Relaxed structures: amorphous Hf84Mg16 oxynitride with 21% N

A learned potential made each cell by melting and quenching, and DFT then relaxed it at 0 K.

A cell of the glass, with its volume free (Hf33Mg6N14O51), relaxed in r2SCAN+rVV10:
104
Lattice="11.0129 0 0 0 11.0129 0 0 0 11.0129" pbc="T T T"
N 2.457 9.434 0.134
O 7.656 3.951 0.28
N 9.586 10.736 0.32
O 2.12 4.139 0.408
O 6.635 1.431 0.526
O 1.237 0.697 0.716
O 7.254 9.682 0.933
Hf 1.985 7.694 1.147
Hf 9.14 8.881 1.145
Hf 5.39 8.779 1.267
N 4.531 10.674 1.27
O 3.938 7.18 1.375
Hf 0.44 4.261 1.546
N 9.907 2.805 1.67
O 4.986 3.083 1.658
O 0.051 8.377 1.717
Hf 10.507 0.907 1.759
O 7.225 5.895 1.881
Hf 2.518 10.712 2.023
Hf 5.555 1.167 2.272
Hf 8.249 3.997 2.264
O 1.301 6.105 2.351
O 9.838 5.279 2.468
O 3.582 1.368 2.976
Hf 3.502 3.585 2.961
O 8.873 7.947 2.963
O 2.575 8.906 3.021
O 1.488 3.52 3.121
O 7.192 2.43 3.209
Hf 10.728 7.006 3.217
N 5.752 8.143 3.192
O 1 0.333 3.296
Mg 4.006 7.019 3.345
O 9.475 0.231 3.423
O 4.503 5.187 3.565
Hf 7.319 6.95 3.645
O 6.322 0.01 3.883
O 7.641 4.967 4.23
Hf 8.02 1.119 4.491
N 0.559 7.911 4.779
O 4.026 3.054 4.868
Mg 0.614 3.769 4.851
Hf 5.543 9.366 4.882
Hf 0.058 0.712 4.999
Mg 3.333 1.238 5.021
Mg 5.675 4.288 4.98
O 3.815 10.382 4.999
N 9.634 2.429 5.176
O 10.312 5.397 5.166
Hf 2.207 9.013 5.19
O 3.958 7.789 5.253
O 7.44 8.307 5.256
N 1.481 2.124 5.785
O 1.806 5.117 5.849
Hf 8.86 4.158 5.867
O 1.278 10.554 6.143
O 9.39 10.844 6.06
O 7.243 1.389 6.342
Hf 0.406 6.654 6.387
O 7.009 4.052 6.469
O 4.641 4.843 6.589
Hf 2.934 3.745 6.739
Hf 8.316 9.251 6.814
O 6.152 9.86 6.821
O 9.694 7.737 6.975
O 3.903 1.443 7.131
Hf 3.906 6.749 7.052
O 1.979 7.899 7.054
N 5.874 6.915 7.51
Hf 1.753 1.134 7.631
Hf 9.138 1.406 7.622
Hf 5.794 0.89 7.704
O 9.416 3.456 7.747
Hf 6.265 5.003 8.075
O 2.963 5.335 8.236
O 10.912 0.814 8.344
O 7.988 10.932 8.33
O 1.836 3.051 8.373
O 0.111 5.987 8.351
O 6.23 2.593 8.742
O 3.891 8.068 8.705
O 7.964 8.491 8.677
Hf 5.896 8.574 8.775
O 2.293 10.607 8.88
Hf 9.572 7.214 9.004
N 8.115 5.539 9.061
Hf 1.919 8.493 9.203
O 10.926 8.79 9.396
N 5.591 10.64 9.404
Hf 1.538 4.853 9.611
O 8.747 1.831 9.671
Hf 9.065 3.805 9.767
N 5.424 4.988 10.043
Mg 0.253 10.736 10.081
Hf 3.795 0.001 10.286
O 3.887 1.94 10.259
N 1.989 6.773 10.346
Hf 7.711 0.173 10.418
Mg 4.12 6.524 10.432
Hf 5.499 3.037 10.632
O 10.697 4.565 10.562
N 5.892 7.709 10.615
Hf 7.084 6.072 10.886
O 8.887 7.334 10.968

A cell of the glass, with its volume free (Hf30Mg6N12O48), relaxed in r2SCAN+rVV10:
96
Lattice="10.6274 0 0 0 10.6274 0 0 0 10.6274" pbc="T T T"
O 1.83 1.499 0.041
O 7.573 3.5 0.077
O 2.504 4.926 0.108
Hf 8.001 5.462 0.307
O 1.044 9.61 0.435
O 7.09 0.943 0.461
O 4.942 3.344 0.479
Hf 5.507 7.309 0.686
N 8.785 7.94 0.776
O 4.117 10.301 0.922
Hf 0.687 4.774 0.985
Hf 7.515 9.65 1.08
N 0.736 6.77 1.415
Hf 2.307 0.283 1.495
Hf 6.393 2.49 1.654
Hf 3.897 4.534 1.74
Mg 9.738 1.389 1.765
O 6.672 5.983 1.781
O 9.184 5.291 2.034
O 3.996 6.55 2.013
O 0.1 3.109 2.165
O 6.125 8.827 2.328
Hf 9.566 7.279 2.643
Hf 2.192 7.468 2.641
O 8.189 2.59 2.705
O 2.168 4.324 2.694
O 8.591 10.54 2.691
O 0.697 0.696 2.908
O 2.772 9.328 2.891
N 3.36 1.48 3.046
Hf 4.701 10.166 2.991
N 5.317 3.877 3.125
N 6.012 1.093 3.27
O 0.399 8.474 3.351
Hf 1.631 2.453 3.568
Hf 9.301 4.061 3.695
Mg 6.31 5.62 3.731
O 8.193 7.673 4.058
O 10.404 5.916 4.197
Hf 7.89 1.015 4.284
Hf 4.731 2.452 4.372
O 2.57 6.635 4.402
Hf 0.625 9.972 4.685
O 0.38 3.542 4.825
N 7.908 4.98 4.904
Mg 6.588 8.521 4.863
O 4.691 9.374 4.885
O 5.507 6.849 5.029
O 8.855 2.606 5.172
O 1.624 1.187 5.344
O 3.008 3.725 5.269
Hf 1.411 5.296 5.434
O 6.449 2.248 5.621
N 9.741 0.334 5.74
Hf 8.922 6.616 5.719
O 7.121 10.318 5.705
Hf 3.846 7.61 5.767
O 10.116 8.443 5.912
N 2.104 9.073 5.939
Hf 10.481 2.174 6.384
O 4.141 1.653 6.47
Hf 7.591 3.768 6.601
O 0.036 6.17 6.695
O 7.59 7.947 6.763
O 2.513 6.38 6.897
Hf 2.888 0.007 6.951
Hf 8.811 9.643 7.041
Hf 6.067 0.83 7.151
Hf 2.886 3.12 7.225
O 1.099 3.942 7.176
O 5.907 4.732 7.19
Hf 0.922 8.007 7.383
O 8.343 5.561 7.521
O 4.592 7.402 7.678
O 1.592 1.457 7.845
Hf 6.4 6.524 7.798
N 9.185 2.88 7.854
O 4.693 10.263 7.898
Mg 10.21 4.903 8.228
O 7.709 0.235 8.274
O 6.392 2.433 8.362
O 3.706 4.274 8.526
N 10.218 9.233 8.585
O 2.292 9.669 8.628
Hf 2.981 6.184 9.047
N 1.08 6.822 9.104
Mg 5.526 3.968 9.292
Hf 0.781 0.316 9.446
Hf 8.156 1.922 9.42
Mg 4.279 9.437 9.658
N 6.318 6.031 9.784
O 9.896 4.977 10.168
O 3.79 7.565 10.248
O 6.201 8.929 10.335
O 9.718 1.056 10.398
Hf 0.03 8.003 10.392

A cell of the glass, with its volume free (Hf33Mg6N14O51), relaxed in r2SCAN+rVV10:
104
Lattice="10.8676 0 0 0 10.8676 0 0 0 10.8676" pbc="T T T"
O 4.753 2.391 0.211
O 7.91 0.103 0.294
Hf 8.538 4.035 0.278
N 4.569 5.276 0.336
O 1.344 4.528 0.426
N 5.156 10.545 0.377
Hf 3.274 0.745 0.631
Mg 9.756 7.586 0.572
Hf 0.449 2.6 0.687
Hf 3.257 3.748 0.689
O 7.324 5.661 0.72
Hf 1.597 8.867 0.715
Hf 7.05 9.172 0.726
Hf 6.393 1.332 1.167
Hf 4.168 6.752 1.696
O 10.75 9.391 1.71
O 10.143 4.095 1.766
O 8.321 8.027 1.9
O 7.814 2.883 2.024
O 10.333 1.599 2.15
N 2.552 2.286 2.058
O 5.775 7.983 2.093
N 2.345 10.381 2.08
O 10.56 6.839 2.22
O 2.27 7.63 2.2
O 2.856 5.164 2.444
Hf 0.799 5.31 2.403
Hf 7.2 6.268 2.612
O 6.833 10.375 2.591
O 5.375 1.861 2.881
Hf 0.384 0.123 3.146
N 5.478 5.329 3.059
Hf 9.734 8.293 3.448
Hf 9.503 3.14 3.591
Mg 6.529 3.477 3.623
Hf 3.574 1.56 3.742
Hf 2.679 9.031 3.706
O 8.195 4.958 3.803
Mg 7.953 0.373 3.946
O 9.503 10.228 3.858
O 4.086 7.481 4.017
Hf 5.96 9.117 4.039
O 0.742 8.996 4.115
O 0.224 4.502 4.17
Hf 3.88 5.242 4.226
O 4.297 10.271 4.185
O 7.493 7.647 4.293
O 1.973 0.457 4.597
O 7.958 2.196 4.58
O 3.482 3.365 4.597
O 10.61 1.743 4.704
N 10.011 7.106 5.192
O 2.098 6.285 5.384
N 6.857 10.54 5.518
O 6.023 3.505 5.57
O 4.579 1.434 5.84
Hf 8.26 6.379 5.755
O 2.632 8.961 5.867
O 5.373 8.406 6.003
Mg 0.623 8.56 6.044
Hf 0.317 5.596 6.07
O 4.37 5.416 6.243
Hf 0.79 1.02 6.292
Hf 6.781 1.771 6.267
O 9.236 4.674 6.31
Hf 3.717 7.324 6.327
Hf 3.978 10.509 6.487
O 2.246 2.765 6.722
Hf 4.21 3.389 6.676
O 10.811 10.138 6.977
Hf 6.873 9.34 7.198
O 2.413 0.287 7.471
N 8.008 7.49 7.536
O 0.19 7.432 7.609
O 8.267 1.969 7.676
O 0.098 1.955 7.907
O 5.617 2.558 7.932
N 0.418 4.736 8.013
Hf 9.413 3.636 8.094
N 5.218 10.189 8.064
O 3.603 7.736 8.248
O 8.29 10.265 8.274
Hf 1.689 3.271 8.559
Hf 9.909 8.953 8.577
O 5.802 5.718 8.769
N 3.555 4.161 8.851
Mg 1.307 0.35 9.097
N 7.838 4.443 9.112
Mg 0.249 6.279 9.256
Hf 4.022 6.099 9.43
Hf 7.604 6.574 9.423
Hf 8.78 0.942 9.54
Hf 5.841 3.69 9.51
Hf 4.465 9.293 9.728
O 10.424 10.625 9.696
N 9.891 2.73 10.127
O 6.035 8.041 10.108
O 0.386 8.026 10.169
O 8.528 8.394 10.163
O 2.553 10.118 10.192
N 1.991 1.971 10.269
O 9.515 5.902 10.325
O 7.204 2.42 10.448
O 3.396 7.688 10.836

A cell of the glass, with its volume free (Hf33Mg6N14O51), relaxed in r2SCAN+rVV10:
104
Lattice="10.9019 0 0 0 10.9019 0 0 0 10.9019" pbc="T T T"
Hf 5.277 8.217 0.006
Mg 0.196 0.963 0.224
O 0.967 2.765 0.213
Hf 7.401 3.26 0.434
O 3.27 5.069 0.35
Mg 2.89 10.163 0.613
O 9.483 10.433 0.738
O 5.441 6.218 0.875
O 6.865 1.281 0.986
O 9.283 2.315 0.981
O 4.681 10.885 0.969
Hf 10.6 4.056 1.132
Hf 2.214 6.857 1.126
O 7.007 8.645 1.083
O 1.194 8.731 1.094
O 3.722 8.302 1.157
O 8.694 4.728 1.549
O 1.686 0.54 1.735
Mg 9.663 6.923 1.723
N 0.517 5.804 1.911
Hf 4.553 4.666 2.045
Hf 8.484 0.757 2.077
O 3.256 2.951 2.172
O 6.415 3.596 2.225
Mg 5.362 0.979 2.476
Hf 0.503 9.929 2.66
N 3.079 5.957 2.831
O 10.18 8.433 2.919
O 10.304 0.704 3.084
N 8.014 6.911 3.108
Hf 6.777 8.563 3.119
O 6.863 10.671 3.128
O 0.537 3.3 3.208
Hf 7.587 4.961 3.269
Hf 2.093 1.57 3.43
Hf 1.314 5.158 3.735
O 5.612 5.435 3.698
O 8.104 1.768 3.868
O 4.953 8.399 3.939
O 4.01 1.031 4.078
N 1.719 10.349 4.226
O 9.031 4.334 4.5
Hf 4.108 6.554 4.508
Hf 9.39 7.588 4.566
O 8.003 9.159 4.616
Hf 9.854 2.341 4.679
Hf 3.624 9.674 5.047
N 0.06 6.183 5.06
O 2.598 7.903 5.092
Hf 7.565 0.161 5.227
O 0.936 1.831 5.229
O 2.901 4.942 5.151
O 9.566 0.549 5.71
O 5.55 10.514 5.675
N 10.464 8.877 5.969
Hf 0.609 10.734 6.125
O 6.615 1.929 6.207
N 8.231 6.829 6.236
Hf 4.636 1.424 6.251
O 5.081 6.174 6.269
O 2.924 0.115 6.433
Hf 1.073 7.462 6.403
O 9.118 3.01 6.54
Hf 9.638 5.063 6.458
O 3.296 2.825 6.573
O 4.28 8.764 6.933
Mg 1.383 2.654 7.009
Hf 3.736 4.72 7.06
O 7.632 9.98 7.107
O 0.402 4.267 7.312
Hf 8.998 8.478 7.383
N 2.409 6.232 7.464
Hf 6.641 6.247 7.58
O 0.975 0.972 7.829
Hf 7.358 3.065 7.756
Hf 5.741 9.809 7.832
N 1.606 9.053 7.91
N 5.676 4.325 7.97
O 8.27 4.923 7.997
O 10.518 6.769 7.979
N 4.889 0.684 8.171
Hf 3.26 7.757 8.495
Hf 2.618 10.876 8.536
Hf 1.096 5.354 8.916
O 7.775 7.62 8.892
O 2.716 4.017 8.969
O 9.722 9.543 8.995
N 5.159 7.01 9.119
O 7.318 2.128 9.48
O 3.9 9.433 9.637
Mg 8.881 6.012 9.685
O 6.495 9.918 9.796
Hf 0.516 8.683 9.876
Hf 5.196 5.053 10.019
N 1.815 7.056 9.968
O 3.278 1.238 10.091
O 10.428 4.879 10.196
O 1.3 10.508 10.168
Hf 5.408 1.027 10.292
O 7.202 4.956 10.264
Hf 8.344 9.184 10.45
O 9.611 7.629 10.812
Hf 2.945 3.019 10.883
N 5.118 3.13 10.872

A cell of the glass, with its volume free (Hf30Mg6N12O48), relaxed in r2SCAN+rVV10:
96
Lattice="10.704 0 0 0 10.704 0 0 0 10.704" pbc="T T T"
Hf 1.296 8.069 0.442
Mg 1.734 0.592 0.615
N 8.948 2.062 0.551
O 2.686 9.523 0.701
Hf 4.575 10.648 0.677
O 5.866 1.516 0.78
N 6.56 4.414 0.793
Hf 9.05 0.093 1.01
O 4.773 6.845 0.995
O 3.58 4.253 1.066
O 7.9 7.011 1.138
N 1.31 5.995 1.163
O 10.171 8.346 1.357
O 0.228 0.125 1.701
Hf 7.795 3.085 1.844
Hf 6.367 6.163 2.036
Hf 3.189 6.136 2.389
O 1.02 2.758 2.462
Mg 2.993 2.943 2.519
O 5.077 9.959 2.523
N 7.967 10.114 2.58
O 2.794 0.77 2.674
Hf 0.426 4.702 2.658
O 9.19 4.154 2.803
Hf 8.684 8.254 2.778
O 2.41 7.834 3.195
N 6.783 2.17 3.326
Hf 0.768 0.992 3.435
O 2.218 4.873 3.54
O 4.814 6.097 3.522
O 6.879 7.659 3.479
Hf 3.473 9.722 3.701
Hf 6.504 0.277 3.791
O 7.086 5.069 3.758
O 10.369 6.307 3.812
O 4.232 3.109 4.006
O 9.753 1.084 4.414
O 9.68 8.705 4.44
O 1.506 9.821 4.526
Hf 6.134 3.551 4.665
Hf 0.795 7.814 4.707
Hf 8.894 4.972 4.926
N 4.44 0.27 5.047
O 10.675 3.837 5.004
Hf 5.821 6.96 5.06
O 1.543 1.698 5.246
O 4.548 8.471 5.215
Hf 3.486 2.06 5.521
O 7.315 0.403 5.635
Mg 9.055 10.138 5.588
O 7.762 6.673 5.804
N 8.03 3.295 5.853
O 5.424 5.255 6.023
O 1.854 6.565 5.985
Hf 9.938 2.187 6.106
O 5.332 2.663 6.399
Mg 1.599 10.606 6.355
Hf 1.169 4.691 6.494
O 9.959 5.611 6.631
O 2.994 3.77 6.688
O 0.085 8.215 6.694
O 10.476 0.251 6.773
Hf 4.504 9.869 6.883
Hf 6.985 1.826 7.325
Hf 8.956 7.262 7.252
O 2.65 9.147 7.291
O 3.09 0.962 7.364
O 8.463 9.229 7.373
O 0.512 2.948 7.598
Hf 4.808 4.307 7.641
Hf 1.632 7.521 7.943
O 5.408 8.312 7.865
O 5.883 0.287 7.954
O 8.869 1.689 8.057
O 1.338 5.481 8.36
Hf 10.041 10.035 8.588
Hf 2.26 2.076 8.844
N 6.264 3.302 8.825
Mg 6.927 9.51 8.783
O 5.418 5.792 8.965
O 8.024 6.876 8.982
O 3.506 3.782 9.175
N 0.226 8.283 9.353
O 0.643 0.812 9.481
O 9.138 4.438 9.487
Hf 9.929 2.677 9.56
Hf 7.28 4.994 9.639
N 2.762 7.149 9.716
Hf 4.723 7.534 9.705
N 8.599 9.872 9.99
O 1.07 3.349 10.184
Hf 2.153 5.056 10.202
O 5.501 9.323 10.283
N 3.399 1.455 10.435
Mg 9.02 7.848 10.441
Hf 4.949 3.039 10.612

A cell of the glass, with its volume free (Hf33Mg6N14O51), relaxed in r2SCAN+rVV10:
104
Lattice="10.8572 0 0 0 10.8572 0 0 0 10.8572" pbc="T T T"
O 10.29 4.718 -0.001
Mg 6.439 8.589 0.068
Hf 1.78 1.491 0.287
O 1.798 6.472 0.269
O 3 10.451 0.305
N 3.774 2.144 0.528
O 5.223 4.609 0.53
Hf 3.937 6.325 0.589
Hf 9.58 6.55 0.638
Hf 1.578 8.939 0.849
Hf 9.315 9.964 0.946
O 6.422 1.807 1.105
Hf 1.059 4.523 1.062
Hf 4.769 0.433 1.235
O 5.584 7.278 1.341
N 10.601 8.294 1.365
O 7.363 9.76 1.377
O 0.691 10.794 1.375
O 8.991 1.074 1.706
O 0.955 2.628 1.792
O 3.091 7.977 1.793
O 7.777 4.041 1.969
O 2.887 4.89 2.022
Hf 6.721 5.918 2.334
N 8.576 6.728 2.494
Mg 10.673 1.279 2.615
N 0.154 5.7 2.612
Hf 7.583 2.165 2.748
O 5.152 9.948 2.721
Hf 3.914 3.152 2.764
O 3.366 1.197 2.941
O 9.205 9.661 3.217
O 4.895 5.788 3.301
Hf 10.174 7.933 3.355
Hf 4.292 8.021 3.421
Hf 7.133 9.645 3.395
N 5.688 2.959 3.701
Hf 9.321 5.035 3.698
O 6.322 7.827 3.718
O 9.282 2.926 3.859
Hf 1.913 5.446 3.876
O 7.1 0.708 4.131
O 7.283 5.254 4.311
O 0.34 0.928 4.449
O 3.322 9.541 4.466
N 3.159 3.931 4.594
Hf 2.497 0.464 4.715
N 2.894 6.965 4.655
O 0.564 8.673 4.706
O 9.428 6.69 4.987
Hf 5.241 4.891 5.107
Mg 7.456 7.137 5.199
N 0.326 4.648 5.306
Hf 5.786 1.659 5.393
O 7.676 9.143 5.407
Hf 10.476 2.633 5.509
Mg 10.667 10.223 5.617
O 3.91 1.286 5.796
Hf 2.244 8.421 6.026
O 5.896 6.566 6.147
O 1.464 2.29 6.279
O 6.273 3.38 6.309
N 1.724 10.426 6.511
Hf 2.361 4.093 6.609
Hf 10.361 6.154 6.738
O 6.356 0.344 6.928
O 3.998 5.206 6.854
N 9.23 2.297 7.057
N 0.959 7.484 7.324
Hf 7.764 9.541 7.307
O 9.689 10.334 7.307
O 9.006 7.818 7.479
O 3.681 8.257 7.6
Hf 2.207 1.108 7.754
Hf 7.689 3.558 7.789
N 8.996 5.1 7.854
O 3.23 2.929 8.046
O 0.968 4.877 7.991
Hf 5 6.639 7.955
O 6.59 8.15 8.326
O 3.928 0.281 8.477
O 6.454 5.393 8.62
Mg 10.579 8.798 8.556
Hf 9.624 0.973 8.776
Hf 5.906 0.798 8.871
Hf 8.037 6.684 8.931
O 7.746 0.058 9.021
Mg 10.39 3.923 9.084
Hf 1.525 6.533 9.083
N 0.801 1.403 9.237
N 5.979 2.777 9.231
O 3.554 5.591 9.433
Hf 3.69 9.349 9.365
O 10.422 6.912 9.522
O 8.649 2.809 9.624
O 1.788 8.674 9.689
Hf 4.002 3.542 9.83
O 4.632 7.721 10.005
O 10.043 10.158 9.961
O 1.955 3.584 10.373
O 5.408 10.284 10.374
O 8.327 8.002 10.555
O 7.817 5.55 10.799
Hf 7.087 3.618 10.851
